Relaxed structures from a DFT study of an O vacancy near the interface of amorphous HfO2 on amorphous In2O3

They can include metastable forms and reference structures, such as a clean host or a free molecule. Learned potentials proposed many of the starting structures, and made any amorphous part.

A reaction's end (H2Hf40In52O157), relaxed in r2SCAN:
251
Lattice="11 0 0 0 11 0 0 0 26.2338" pbc="T T T"
O 10.917 9.52 0.008
O 9.536 7.178 0.239
Hf 7.732 8.187 0.173
O 5.871 9.512 0.219
Hf 5.538 5.535 0.287
O 10.993 4.624 0.432
O 3.878 6.534 0.534
In 9.859 0.264 0.603
O 1.093 0.871 0.552
In 1.803 5.758 0.611
O 7.75 0.914 0.733
O 2.726 3.733 0.988
O 2.832 9.686 1.073
In 5.747 0.389 1.361
In 0.783 2.953 1.427
In 4.382 8.351 1.461
O 3.801 1.322 1.55
O 8.694 9.391 1.619
O 6.519 7.285 1.666
O 9.931 2.018 1.86
In 10.709 8.371 1.901
In 7.944 2.878 2.024
O 5.553 4.668 2.07
O 1.479 7.292 2.131
In 2.15 0.178 2.385
O 6.102 2.063 2.622
In 4.18 3.111 2.676
O 1.02 4.791 2.921
O 8.206 4.701 3.119
O 5.655 10.146 3.143
O 0.2 10.235 3.095
O 1.402 1.974 3.302
In 7.505 9.13 3.267
In 6.43 5.978 3.449
O 4.278 7.46 3.413
In 10.138 5.348 3.601
O 9.842 7.445 3.641
In 2.357 6.46 3.823
In 10.305 1.402 3.873
O 8.267 1.951 4.047
O 3.482 4.523 4.192
O 2.818 10.5 4.287
In 6.369 0.933 4.522
O 7.038 7.622 4.539
O 4.354 2.022 4.592
O 10.405 3.417 4.705
In 1.542 3.627 4.702
In 4.317 9.027 4.851
O 7.931 10.388 4.87
In 0.921 9.69 5.049
O 2.271 8.06 5.324
In 8.291 3.603 5.421
O 6.42 5.035 5.408
O 1.252 5.605 5.609
In 8.879 7.527 5.595
O 10.713 0.505 5.702
O 9.254 5.511 5.715
In 4.82 3.728 5.79
In 3.238 0.878 5.984
O 5.166 10.715 6.1
O 6.704 2.39 6.169
O 10.363 8.872 6.347
O 1.782 2.531 6.485
In 8.984 10.554 6.605
O 4.636 7.946 6.681
H 2.048 10.723 6.734
In 2.654 6.715 7.02
In 10.732 5.008 7.117
In 6.021 6.346 7.146
O 4.192 5.198 7.228
O 7.61 7.867 7.23
O 4.211 2.336 7.367
O 9.591 3.119 7.387
In 0.193 1.652 7.528
In 5.97 1.317 7.796
In 5.72 9.323 7.973
O 7.433 10.764 8.046
O 1.587 4.999 8.158
O 10.204 10.969 8.337
O 10.178 6.665 8.351
In 0.076 8.84 8.415
In 2.932 3.5 8.494
O 7.286 5.134 8.589
O 1.756 7.673 8.654
H 1.756 10.136 8.709
O 4.649 10.94 8.959
In 8.222 7.111 9.147
O 5.918 7.578 9.14
O 1.455 2.052 9.322
In 8.622 3.429 9.303
O 6.6 2.35 9.527
O 10.423 4.36 9.784
In 0.813 6.023 9.804
O 9.492 8.82 9.773
In 2.436 0.193 9.939
In 8.636 10.759 9.985
In 5.979 4.438 10.141
O 3.98 4.14 10.151
O 9.347 1.756 10.562
O 6.693 9.931 10.718
In 5.605 0.727 10.78
In 0.326 2.964 11.02
O 7.786 4.18 11.243
O 7.871 7.224 11.231
In 5.673 7.961 11.208
O 3.66 1.086 11.334
O 3.511 7.421 11.316
O 1.167 10.273 11.374
O 1.612 4.769 11.495
O 0.388 7.143 11.487
O 5.694 5.837 11.715
In 9.598 8.206 11.925
In 3.625 5.378 11.956
In 1.925 8.486 12.107
O 9.041 10.269 12.096
In 8.284 2.522 12.387
O 6.722 1.139 12.45
O 1.054 1.798 12.661
O 10.182 3.671 12.777
In 7.626 5.719 12.778
In 10.81 10.996 12.94
In 3.12 2.164 13.024
In 0.169 5.488 13.026
O 4.438 3.688 13.107
O 5.835 8.723 13.196
In 7.254 10.262 13.294
O 9.416 6.663 13.438
O 0.056 8.934 13.436
O 3.134 8.987 13.703
O 9.309 1.53 13.942
O 7.228 3.612 14.114
O 3.931 6.044 14.148
O 1.494 4.035 14.248
O 3.722 0.983 14.597
Hf 0.116 2.611 14.55
O 6.567 6.155 14.553
Hf 4.594 8.002 14.734
Hf 5.357 4.356 14.81
O 0.772 6.51 14.761
O 8.615 9.136 14.811
O 0.554 0.531 14.925
In 2.298 10.429 14.911
O 6.928 0.389 15.149
Hf 10.449 8.081 15.206
Hf 7.97 2.252 15.544
Hf 2.383 5.528 15.527
O 9.704 3.647 15.608
O 1.219 8.859 15.798
O 3.568 3.87 15.912
O 6.116 8.444 15.961
Hf 4.953 0.63 16.217
O 5.917 2.646 16.2
O 3.876 9.782 16.194
O 9.252 6.53 16.287
O 3.358 7.173 16.341
Hf 7.184 6.881 16.437
O 9.171 0.901 16.549
O 0.918 2.371 16.548
Hf 8.111 10.132 16.515
O 5.729 5.382 16.698
O 10.104 9.517 16.95
Hf 9.422 4.738 17.266
Hf 0.082 0.741 17.41
O 8.05 3.25 17.425
O 1.696 5.05 17.367
Hf 2.34 8.54 17.411
O 6.296 10.775 17.496
O 3.688 1.218 17.631
Hf 2.565 3.127 17.631
O 7.895 8.399 17.771
O 1.569 10.441 17.893
Hf 6.259 4.006 17.981
O 0.673 7.513 18.138
O 7.669 5.631 18.235
O 4.399 3.499 18.527
O 10.605 4.457 18.799
Hf 9.952 8.639 18.819
O 8.493 10.417 18.83
O 1.508 1.697 18.947
O 10.103 1.561 19.033
Hf 6.59 9.696 19.127
O 3.193 9.062 19.253
Hf 2.945 0.179 19.37
Hf 1.208 5.844 19.363
O 5.859 7.855 19.383
O 3.154 6.292 19.546
O 2.139 3.913 19.631
O 9.096 7.19 19.896
O 4.991 10.763 19.889
Hf 0.258 2.944 20.128
O 6.157 4.476 20.066
Hf 7.175 6.411 20.19
O 10.526 9.912 20.25
Hf 8.954 0.621 20.43
Hf 4.102 3.697 20.502
Hf 4.049 7.661 20.521
O 7.225 1.817 20.584
O 0.539 7.43 20.66
O 3.683 1.733 20.775
O 7.199 10.258 21.056
O 0.305 4.929 21.187
O 1.95 10.772 21.21
O 9.601 2.506 21.332
O 8.441 5.153 21.297
Hf 5.64 0.8 21.522
O 5.515 6.638 21.518
Hf 0.88 9.111 21.725
Hf 7.467 3.503 21.823
Hf 9.921 6.548 21.833
O 1.106 2.486 21.995
O 3.217 4.748 21.97
O 7.826 7.622 21.968
O 5.391 2.875 22.137
O 2.814 8.052 22.056
O 9.352 0.137 22.368
O 10.041 8.54 22.631
O 4.282 10.938 22.71
Hf 2.495 1.078 22.813
Hf 8.072 9.572 22.869
Hf 1.338 4.463 23.022
O 6.497 4.778 23.219
O 0.642 6.463 23.237
Hf 10.259 1.803 23.275
Hf 6.554 6.797 23.37
O 6.809 0.331 23.501
O 8.239 2.78 23.495
Hf 4.467 4.415 23.596
O 6.206 8.83 23.646
O 0.839 0.606 23.815
O 3.013 2.843 23.803
O 1.185 9.042 23.81
O 9.183 6.308 23.88
O 10.775 3.672 24.015
O 4.621 6.439 24.003
Hf 2.667 7.319 24.018
O 2.53 5.246 24.496
Hf 5.067 10.322 24.518
Hf 10.501 7.888 24.675
O 3.17 0.448 24.849
O 8.63 9.054 24.787
O 3.562 8.935 24.875
O 9.384 1.131 25.003
Hf 7.461 1.793 25.087
In 9.423 4.785 25.325
O 6.914 6.577 25.436
O 4.984 3.911 25.505
Hf 1.823 10.094 25.535
O 5.512 1.163 25.554
O 1.312 7.401 25.611
In 3.55 2.273 25.857
O 7.876 3.613 26.174

A reaction's end (H2Hf40In52O157), relaxed in r2SCAN:
251
Lattice="11 0 0 0 11 0 0 0 26.2338" pbc="T T T"
O 10.877 9.479 0.022
O 9.519 7.124 0.228
Hf 7.73 8.127 0.196
Hf 5.612 5.459 0.325
O 5.838 9.464 0.258
O 10.988 4.562 0.425
In 1.812 5.685 0.533
O 3.915 6.427 0.5
In 9.824 0.236 0.608
O 1.06 0.799 0.602
O 7.718 0.895 0.735
O 2.714 3.671 0.994
O 2.783 9.65 1.14
In 5.718 0.341 1.392
In 0.767 2.9 1.449
In 4.325 8.273 1.375
O 3.764 1.257 1.602
O 6.549 7.146 1.613
O 8.68 9.374 1.62
O 9.912 1.965 1.896
In 10.734 8.332 1.917
In 7.929 2.846 2.046
O 5.55 4.604 2.112
O 1.487 7.196 2.067
In 2.126 0.115 2.5
O 6.09 2.016 2.631
In 4.174 3.057 2.7
O 0.998 4.712 2.916
O 8.188 4.665 3.146
O 0.245 10.124 3.179
O 5.639 10.156 3.217
O 1.38 1.928 3.323
O 4.3 7.439 3.34
In 7.528 9.195 3.295
In 6.403 5.973 3.455
In 10.134 5.324 3.59
O 9.808 7.403 3.591
In 2.381 6.39 3.753
In 10.295 1.374 3.929
O 8.259 1.939 4.059
O 3.475 4.494 4.189
O 6.981 7.659 4.493
O 2.762 10.528 4.539
In 6.371 0.931 4.559
O 4.379 2.017 4.638
In 1.535 3.593 4.708
O 10.397 3.396 4.755
In 4.311 8.992 4.82
O 7.931 10.411 4.923
O 2.307 7.956 5.209
In 0.864 9.56 5.19
In 8.275 3.616 5.403
O 6.389 5.068 5.426
O 1.22 5.582 5.566
In 8.793 7.52 5.556
O 9.205 5.518 5.665
O 10.74 0.504 5.754
In 4.819 3.74 5.809
In 3.3 0.902 6.098
O 6.721 2.414 6.181
O 5.194 10.725 6.167
O 10.198 8.799 6.351
O 1.833 2.477 6.453
O 4.617 7.953 6.658
In 9.032 10.537 6.661
In 10.704 5.044 7.038
In 2.61 6.705 6.973
H 1.373 9.681 7.081
O 4.151 5.207 7.239
In 5.976 6.346 7.194
O 7.535 7.869 7.206
O 4.285 2.396 7.446
O 9.597 3.178 7.434
In 0.204 1.737 7.545
H 2.522 0.229 7.696
In 6.059 1.371 7.839
In 5.781 9.332 7.876
O 1.52 4.911 8.111
O 7.476 10.78 8.096
O 10.236 0.082 8.384
O 10.138 6.54 8.393
In 2.973 3.573 8.531
In 0.322 9.028 8.528
O 7.277 5.163 8.618
O 1.781 7.538 8.665
O 4.789 10.956 9.005
In 8.257 7.164 9.102
O 5.927 7.645 9.136
O 1.486 2.108 9.344
In 8.676 3.513 9.355
In 2.707 0.328 9.597
O 6.643 2.398 9.583
O 9.55 8.862 9.694
In 0.788 5.959 9.775
O 10.454 4.323 9.999
In 8.704 10.82 9.987
O 4.025 4.17 10.191
In 6.017 4.478 10.188
O 1.411 9.904 10.304
O 9.325 1.812 10.622
In 5.631 0.814 10.826
O 6.694 9.989 10.881
In 0.343 2.829 11.109
O 7.922 7.299 11.201
In 5.664 7.996 11.178
O 3.641 1.089 11.314
O 7.822 4.267 11.308
O 3.566 7.417 11.282
O 1.667 4.727 11.538
O 0.453 7.141 11.459
O 5.728 5.886 11.747
In 9.691 8.267 11.817
In 1.986 8.605 11.84
In 3.65 5.414 11.98
O 9.044 10.296 12.055
In 8.284 2.596 12.432
O 6.714 1.226 12.502
O 1.018 1.639 12.78
In 7.663 5.864 12.758
O 10.219 3.685 12.872
In 3.077 2.2 12.99
In 0.224 5.513 12.971
O 4.433 3.704 13.129
O 5.831 8.657 13.2
In 7.15 10.268 13.165
O 0.223 9.034 13.294
O 9.494 6.8 13.432
O 3.126 9.081 13.535
In 10.283 10.855 13.605
O 9.258 1.605 14.032
O 7.197 3.508 14.176
O 3.983 6.101 14.179
O 1.548 4.034 14.258
O 3.66 1.02 14.593
Hf 0.144 2.673 14.583
O 6.708 6.035 14.597
O 8.799 9.402 14.634
Hf 4.523 8.119 14.724
Hf 5.389 4.338 14.813
O 0.785 6.478 14.768
In 2.24 10.45 14.783
O 6.886 0.365 15.138
Hf 10.455 8.01 15.149
O 0.51 0.569 15.17
Hf 2.434 5.534 15.537
Hf 7.931 2.229 15.62
O 9.684 3.647 15.653
O 1.195 8.877 15.721
O 6.211 8.463 15.825
O 3.583 3.873 15.934
O 3.858 9.777 16.071
Hf 4.92 0.642 16.192
O 5.893 2.623 16.261
O 9.21 6.549 16.269
O 3.349 7.22 16.345
Hf 7.135 6.848 16.464
Hf 8.059 10.083 16.485
O 9.135 0.832 16.583
O 0.9 2.483 16.601
O 5.685 5.372 16.722
O 10.015 9.339 16.88
Hf 9.393 4.75 17.284
Hf 0.093 0.811 17.408
O 1.746 5.089 17.385
Hf 2.268 8.561 17.38
O 8.036 3.244 17.479
O 6.244 10.743 17.483
O 3.65 1.185 17.625
Hf 2.568 3.152 17.652
O 7.818 8.385 17.774
O 1.491 10.441 17.895
Hf 6.237 3.998 18.01
O 0.661 7.51 18.12
O 7.646 5.626 18.25
O 4.397 3.453 18.562
O 10.608 4.475 18.786
Hf 9.916 8.636 18.808
O 8.483 10.398 18.808
O 10.07 1.588 19.04
O 1.49 1.704 18.956
Hf 6.569 9.691 19.125
O 3.164 9.07 19.195
Hf 2.918 0.178 19.376
Hf 1.208 5.851 19.366
O 5.829 7.855 19.361
O 2.127 3.917 19.644
O 3.146 6.29 19.578
O 9.063 7.201 19.895
O 4.957 10.729 19.917
Hf 0.232 2.953 20.137
O 6.132 4.476 20.088
Hf 7.145 6.414 20.205
O 10.495 9.915 20.248
Hf 8.94 0.61 20.425
Hf 4.086 3.681 20.53
Hf 4.026 7.697 20.503
O 7.198 1.805 20.591
O 0.512 7.435 20.644
O 3.665 1.716 20.782
O 7.188 10.249 21.055
O 0.28 4.925 21.188
O 1.922 10.769 21.212
O 9.573 2.503 21.343
O 8.426 5.145 21.284
Hf 5.619 0.785 21.54
O 5.479 6.666 21.493
Hf 0.849 9.111 21.727
Hf 7.446 3.498 21.825
Hf 9.902 6.539 21.831
O 1.085 2.482 21.996
O 3.189 4.725 21.99
O 7.801 7.605 21.984
O 2.79 8.085 22.043
O 5.368 2.856 22.153
O 9.323 0.133 22.373
O 10.018 8.533 22.632
O 4.251 10.935 22.736
Hf 2.456 1.066 22.833
Hf 8.051 9.565 22.879
Hf 1.313 4.453 23.023
O 6.455 4.79 23.189
O 0.662 6.473 23.205
Hf 10.221 1.803 23.287
Hf 6.478 6.811 23.359
O 6.782 0.33 23.518
O 8.198 2.785 23.514
Hf 4.44 4.396 23.618
O 6.162 8.841 23.63
O 0.797 0.618 23.829
O 2.993 2.819 23.822
O 1.166 9.055 23.819
O 9.225 6.283 23.877
O 4.554 6.438 23.94
O 10.746 3.672 24.009
Hf 2.632 7.317 23.998
O 2.494 5.229 24.518
Hf 5.03 10.306 24.533
Hf 10.483 7.874 24.672
O 8.596 9.02 24.79
O 3.127 0.418 24.876
O 3.539 8.904 24.929
O 9.346 1.136 25.019
Hf 7.419 1.788 25.103
In 9.405 4.78 25.347
O 6.89 6.559 25.388
O 4.991 3.866 25.503
O 5.477 1.123 25.584
O 1.293 7.386 25.602
Hf 1.79 10.069 25.588
In 3.538 2.231 25.882
O 7.824 3.633 26.202

A reaction's end (H2Hf40In52O157), relaxed in r2SCAN:
251
Lattice="11 0 0 0 11 0 0 0 26.2338" pbc="T T T"
O 10.911 9.52 0.01
O 9.53 7.18 0.245
Hf 7.725 8.187 0.177
O 5.863 9.513 0.223
Hf 5.528 5.538 0.287
O 10.985 4.623 0.435
O 3.867 6.536 0.536
In 9.852 0.264 0.606
O 1.085 0.872 0.553
In 1.793 5.759 0.62
O 7.744 0.912 0.734
O 2.719 3.733 0.989
O 2.824 9.689 1.074
In 5.741 0.39 1.363
In 0.776 2.952 1.426
In 4.372 8.353 1.463
O 3.794 1.323 1.552
O 8.687 9.392 1.622
O 6.51 7.285 1.666
O 9.924 2.018 1.862
In 10.703 8.374 1.903
In 7.938 2.88 2.025
O 5.546 4.671 2.071
O 1.475 7.297 2.135
In 2.143 0.18 2.387
O 6.096 2.066 2.623
In 4.174 3.114 2.676
O 1.016 4.796 2.92
O 8.201 4.705 3.118
O 0.193 10.238 3.096
O 5.649 10.152 3.148
O 1.396 1.977 3.302
In 7.5 9.136 3.271
In 6.426 5.98 3.449
O 4.272 7.465 3.415
In 10.133 5.351 3.601
O 9.841 7.447 3.644
In 2.351 6.465 3.827
In 10.298 1.405 3.875
O 8.26 1.956 4.049
O 3.477 4.527 4.193
O 2.81 10.503 4.289
In 6.362 0.937 4.524
O 7.035 7.624 4.539
O 4.348 2.026 4.593
O 10.4 3.421 4.705
In 1.537 3.631 4.702
In 4.311 9.032 4.854
O 7.925 10.393 4.873
In 0.914 9.692 5.05
O 2.266 8.064 5.329
In 8.286 3.607 5.423
O 6.414 5.039 5.408
O 1.248 5.608 5.61
In 8.876 7.529 5.597
O 10.707 0.508 5.703
O 9.249 5.513 5.716
In 4.814 3.732 5.791
In 3.231 0.883 5.985
O 5.159 10.72 6.103
O 6.698 2.394 6.171
O 10.359 8.875 6.351
O 1.775 2.536 6.485
In 8.978 10.556 6.608
O 4.632 7.951 6.682
H 2.042 10.73 6.737
In 2.649 6.718 7.023
In 10.727 5.011 7.117
In 6.017 6.349 7.147
O 4.188 5.202 7.23
O 7.606 7.869 7.232
O 4.205 2.339 7.367
O 9.585 3.121 7.388
In 0.188 1.654 7.529
In 5.963 1.319 7.797
In 5.714 9.326 7.977
O 7.425 10.766 8.047
O 1.583 5.001 8.159
O 10.196 10.972 8.339
O 10.174 6.667 8.352
In 0.073 8.844 8.419
In 2.927 3.502 8.496
O 7.281 5.135 8.59
O 1.752 7.674 8.658
H 1.743 10.141 8.708
O 4.64 10.943 8.963
In 8.218 7.112 9.148
O 5.913 7.579 9.141
O 1.451 2.051 9.322
In 8.617 3.43 9.305
O 6.594 2.351 9.528
O 10.419 4.359 9.784
In 0.808 6.024 9.806
O 9.488 8.822 9.775
In 2.434 0.192 9.94
In 8.629 10.76 9.987
In 5.974 4.44 10.141
O 3.976 4.141 10.152
O 9.341 1.757 10.564
O 6.687 9.932 10.718
In 5.6 0.729 10.783
In 0.322 2.963 11.022
O 7.781 4.181 11.244
O 7.866 7.225 11.232
In 5.668 7.962 11.209
O 3.655 1.088 11.337
O 3.507 7.42 11.318
O 1.166 10.272 11.376
O 1.607 4.769 11.496
O 0.383 7.143 11.49
O 5.688 5.837 11.717
In 9.593 8.206 11.928
In 3.62 5.376 11.958
In 1.921 8.485 12.11
O 9.036 10.269 12.098
In 8.28 2.523 12.389
O 6.718 1.139 12.453
O 1.048 1.797 12.663
O 10.177 3.67 12.779
In 7.618 5.72 12.782
In 10.807 10.995 12.941
In 3.114 2.163 13.028
In 0.163 5.487 13.027
O 4.434 3.685 13.108
O 5.832 8.724 13.196
In 7.251 10.263 13.298
O 9.409 6.662 13.44
O 0.051 8.932 13.438
O 3.13 8.981 13.707
O 9.303 1.53 13.944
O 7.224 3.617 14.118
O 3.923 6.039 14.148
O 1.489 4.033 14.25
O 3.718 0.98 14.6
Hf 0.111 2.609 14.553
O 6.553 6.161 14.554
Hf 4.594 7.994 14.732
Hf 5.351 4.354 14.812
O 0.765 6.507 14.764
O 8.61 9.136 14.814
O 0.55 0.529 14.925
In 2.294 10.426 14.912
O 6.923 0.388 15.152
Hf 10.444 8.08 15.209
Hf 7.965 2.251 15.547
Hf 2.376 5.527 15.529
O 9.7 3.646 15.611
O 1.214 8.857 15.8
O 3.563 3.869 15.914
O 6.109 8.443 15.964
Hf 4.948 0.628 16.22
O 5.912 2.644 16.202
O 3.869 9.782 16.202
O 9.245 6.528 16.288
O 3.354 7.17 16.341
Hf 7.179 6.881 16.441
O 0.914 2.368 16.549
Hf 8.107 10.131 16.519
O 9.166 0.9 16.552
O 5.725 5.38 16.7
O 10.099 9.515 16.953
Hf 9.416 4.737 17.269
Hf 0.077 0.74 17.414
O 8.045 3.248 17.427
O 1.69 5.048 17.369
Hf 2.339 8.539 17.412
O 6.291 10.774 17.499
O 3.683 1.217 17.635
Hf 2.56 3.125 17.634
O 7.889 8.398 17.773
O 1.563 10.438 17.897
Hf 6.255 4.005 17.984
O 0.669 7.511 18.139
O 7.664 5.63 18.238
O 4.394 3.498 18.529
O 10.6 4.455 18.801
Hf 9.949 8.637 18.823
O 8.488 10.415 18.832
O 1.502 1.695 18.949
O 10.098 1.56 19.036
Hf 6.585 9.693 19.13
O 3.188 9.06 19.256
Hf 2.939 0.176 19.373
Hf 1.203 5.843 19.365
O 5.853 7.854 19.386
O 3.149 6.29 19.549
O 2.134 3.912 19.634
O 9.09 7.189 19.899
O 4.986 10.761 19.891
Hf 0.253 2.943 20.13
O 6.152 4.475 20.069
Hf 7.169 6.409 20.194
O 10.521 9.911 20.253
Hf 8.949 0.619 20.432
Hf 4.097 3.695 20.504
Hf 4.044 7.659 20.524
O 7.22 1.815 20.586
O 0.532 7.43 20.661
O 3.678 1.731 20.778
O 7.194 10.256 21.058
O 0.3 4.928 21.189
O 1.945 10.769 21.213
O 9.596 2.504 21.334
O 8.436 5.151 21.299
Hf 5.635 0.798 21.524
O 5.509 6.637 21.522
Hf 0.875 9.108 21.729
Hf 7.462 3.501 21.825
Hf 9.915 6.546 21.836
O 1.1 2.485 21.997
O 3.213 4.747 21.971
O 7.821 7.62 21.972
O 5.386 2.873 22.139
O 2.808 8.05 22.06
O 9.347 0.136 22.371
O 10.036 8.538 22.634
O 4.277 10.936 22.712
Hf 2.49 1.077 22.814
Hf 8.066 9.571 22.872
Hf 1.333 4.462 23.023
O 6.492 4.777 23.221
O 0.636 6.461 23.239
Hf 10.254 1.801 23.277
Hf 6.549 6.796 23.374
O 6.804 0.329 23.503
O 8.235 2.779 23.497
Hf 4.462 4.414 23.598
O 6.2 8.829 23.649
O 0.834 0.604 23.817
O 3.009 2.842 23.805
O 1.179 9.04 23.815
O 9.177 6.306 23.884
O 10.771 3.67 24.017
O 4.616 6.437 24.01
Hf 2.66 7.316 24.023
O 2.526 5.245 24.496
Hf 5.061 10.321 24.521
Hf 10.495 7.887 24.679
O 8.623 9.053 24.79
O 3.164 0.449 24.851
O 3.555 8.934 24.879
O 9.379 1.129 25.005
Hf 7.455 1.791 25.089
In 9.416 4.781 25.325
O 6.91 6.575 25.439
O 4.979 3.911 25.507
Hf 1.816 10.097 25.535
O 5.506 1.162 25.555
O 1.303 7.396 25.615
In 3.545 2.274 25.858
O 7.871 3.609 26.175

A reaction's end (H2Hf40In52O157), relaxed in r2SCAN:
251
Lattice="11 0 0 0 11 0 0 0 26.2338" pbc="T T T"
O 9.537 7.138 0.231
Hf 7.718 8.153 0.188
O 5.857 9.476 0.237
Hf 5.591 5.5 0.305
O 0.02 4.585 0.406
In 1.832 5.706 0.528
O 3.905 6.471 0.497
In 9.873 0.251 0.627
O 1.091 0.847 0.558
O 7.767 0.851 0.723
O 2.738 3.695 0.991
O 2.797 9.67 1.097
In 5.755 0.364 1.374
In 4.335 8.303 1.4
In 0.783 2.939 1.454
O 3.798 1.278 1.582
O 6.511 7.187 1.604
O 8.689 9.311 1.641
In 10.729 8.298 1.84
O 9.935 1.996 1.898
In 7.979 2.904 2.041
O 5.589 4.639 2.09
O 1.514 7.222 2.058
In 2.132 0.152 2.426
O 6.144 2.058 2.575
In 4.21 3.101 2.654
O 1.022 4.736 2.933
O 0.186 10.194 2.995
O 8.286 4.755 3.079
O 5.641 10.194 3.211
O 1.403 1.943 3.318
In 7.512 9.229 3.31
In 6.492 5.971 3.432
O 4.29 7.475 3.367
In 10.194 5.367 3.684
In 2.39 6.4 3.753
O 10.119 7.52 3.788
In 10.312 1.393 3.932
O 8.277 1.996 4.07
O 3.493 4.501 4.195
In 6.407 0.973 4.527
O 7.141 7.622 4.469
O 2.658 10.494 4.485
O 4.44 2.038 4.551
In 1.559 3.591 4.718
O 10.427 3.392 4.787
In 4.256 9.012 4.834
In 0.713 9.421 4.902
O 7.929 10.433 4.945
O 2.247 7.982 5.241
O 6.445 5.055 5.401
In 8.306 3.604 5.484
O 1.234 5.549 5.604
In 8.892 7.539 5.629
O 10.761 0.393 5.71
O 9.246 5.522 5.726
In 4.854 3.745 5.787
In 3.291 0.942 5.896
O 6.702 2.402 6.202
O 5.076 10.698 6.163
O 1.801 2.357 6.438
O 10.369 8.818 6.482
O 4.61 7.916 6.644
In 9.013 10.51 6.688
In 2.639 6.646 6.955
In 10.718 5.03 7.13
In 6.011 6.346 7.149
O 7.574 7.879 7.222
O 4.201 5.17 7.252
O 4.214 2.33 7.363
O 9.565 3.15 7.425
H 2.473 10.034 7.402
In 0.144 1.676 7.527
H 2.45 9.35 7.729
In 5.984 1.356 7.85
In 5.688 9.335 7.917
O 1.585 4.936 8.146
O 7.398 10.773 8.105
O 10.245 10.976 8.4
In 2.982 3.506 8.535
O 10.165 6.615 8.459
O 7.28 5.155 8.616
O 1.768 7.64 8.559
In 0.105 8.864 8.626
O 4.564 10.977 9.033
O 5.902 7.635 9.141
In 8.189 7.133 9.151
O 1.486 2.018 9.314
In 8.64 3.481 9.356
O 6.567 2.383 9.597
In 0.843 5.952 9.806
O 9.377 8.857 9.773
In 2.602 0.306 9.886
O 10.48 4.283 9.883
In 8.578 10.82 10.014
O 3.996 4.122 10.208
In 5.987 4.478 10.172
O 1.287 9.83 10.367
O 9.291 1.793 10.621
In 5.542 0.853 10.875
O 6.589 10.015 10.871
In 0.301 2.818 11.092
In 5.613 7.995 11.194
O 7.809 4.261 11.3
O 7.842 7.289 11.252
O 3.501 7.383 11.27
O 0.38 7.13 11.444
O 3.587 1.105 11.514
O 1.631 4.72 11.545
O 5.688 5.872 11.738
In 9.608 8.252 11.872
In 1.933 8.549 11.912
In 3.634 5.382 11.994
O 8.981 10.289 12.085
In 8.251 2.592 12.443
O 6.698 1.218 12.518
O 0.911 1.547 12.751
In 7.615 5.832 12.778
O 10.208 3.662 12.857
In 0.169 5.499 12.964
In 2.978 2.284 13.146
O 4.448 3.697 13.15
O 5.8 8.658 13.216
In 7.126 10.269 13.208
O 0.175 9.017 13.301
O 9.457 6.766 13.448
In 10.405 10.946 13.412
O 3.1 9.061 13.566
O 9.238 1.582 14.035
O 7.205 3.537 14.187
O 1.594 3.9 14.215
O 3.948 6.086 14.175
Hf 0.094 2.64 14.615
O 6.658 6.056 14.605
O 3.613 1.024 14.661
Hf 4.513 8.091 14.741
O 8.757 9.321 14.675
Hf 5.38 4.334 14.832
O 0.758 6.416 14.752
In 2.229 10.43 14.833
O 6.876 0.36 15.149
O 0.478 0.54 15.16
Hf 10.426 8.021 15.155
Hf 2.414 5.513 15.537
Hf 7.917 2.221 15.621
O 9.68 3.658 15.65
O 1.193 8.821 15.721
O 3.575 3.863 15.937
O 6.168 8.448 15.865
O 3.85 9.751 16.095
Hf 4.916 0.626 16.212
O 5.886 2.615 16.261
O 9.213 6.548 16.279
O 3.332 7.176 16.354
Hf 7.131 6.85 16.471
Hf 8.073 10.084 16.484
O 9.123 0.846 16.591
O 0.884 2.45 16.605
O 5.683 5.369 16.739
O 10.046 9.389 16.899
Hf 9.391 4.752 17.295
Hf 0.079 0.767 17.409
O 1.722 5.059 17.377
Hf 2.269 8.533 17.392
O 8.034 3.243 17.473
O 6.251 10.734 17.49
O 3.664 1.181 17.647
Hf 2.561 3.127 17.659
O 7.842 8.383 17.765
O 1.522 10.427 17.868
Hf 6.238 3.993 18.019
O 0.653 7.492 18.123
O 7.65 5.622 18.254
O 4.393 3.454 18.557
O 10.602 4.461 18.795
Hf 9.919 8.627 18.807
O 8.487 10.389 18.815
O 10.074 1.573 19.037
O 1.491 1.678 18.957
Hf 6.577 9.677 19.124
O 3.162 9.05 19.205
Hf 2.925 0.158 19.377
Hf 1.207 5.833 19.369
O 5.84 7.836 19.354
O 2.128 3.899 19.64
O 3.148 6.276 19.56
O 9.07 7.188 19.893
O 4.965 10.712 19.914
Hf 0.237 2.935 20.136
O 6.135 4.467 20.089
Hf 7.153 6.403 20.212
O 10.516 9.904 20.232
Hf 8.944 0.604 20.425
Hf 4.094 3.669 20.529
Hf 4.036 7.672 20.499
O 7.209 1.799 20.582
O 0.522 7.416 20.643
O 3.673 1.704 20.78
O 7.196 10.241 21.051
O 0.292 4.912 21.186
O 1.935 10.757 21.209
O 9.585 2.491 21.34
O 8.436 5.131 21.283
Hf 5.633 0.773 21.533
O 5.491 6.656 21.501
Hf 0.863 9.097 21.714
Hf 7.46 3.483 21.829
Hf 9.912 6.526 21.829
O 1.098 2.47 21.992
O 3.206 4.727 21.982
O 7.812 7.596 21.976
O 2.802 8.062 22.034
O 5.379 2.846 22.149
O 9.344 0.12 22.365
O 10.028 8.524 22.619
O 4.268 10.921 22.721
Hf 2.484 1.063 22.819
Hf 8.06 9.558 22.873
Hf 1.329 4.446 23.021
O 6.474 4.777 23.19
O 0.663 6.46 23.207
Hf 10.246 1.788 23.284
Hf 6.51 6.799 23.366
O 6.8 0.314 23.503
O 8.219 2.76 23.503
Hf 4.457 4.394 23.614
O 6.179 8.826 23.632
O 0.83 0.599 23.823
O 3.001 2.824 23.812
O 1.178 9.042 23.795
O 9.221 6.282 23.871
O 10.76 3.663 24
O 4.586 6.43 23.965
Hf 2.65 7.315 23.994
O 2.512 5.232 24.508
Hf 5.053 10.308 24.526
Hf 10.492 7.878 24.657
O 8.604 9.012 24.778
O 3.162 0.428 24.855
O 3.548 8.915 24.895
O 9.389 1.123 25.014
Hf 7.462 1.771 25.109
In 9.428 4.78 25.339
O 6.925 6.548 25.397
O 4.995 3.883 25.506
Hf 1.802 10.086 25.541
O 5.509 1.134 25.569
O 1.301 7.394 25.59
In 3.55 2.239 25.872
O 7.874 3.602 26.182
O 10.89 9.499 26.211
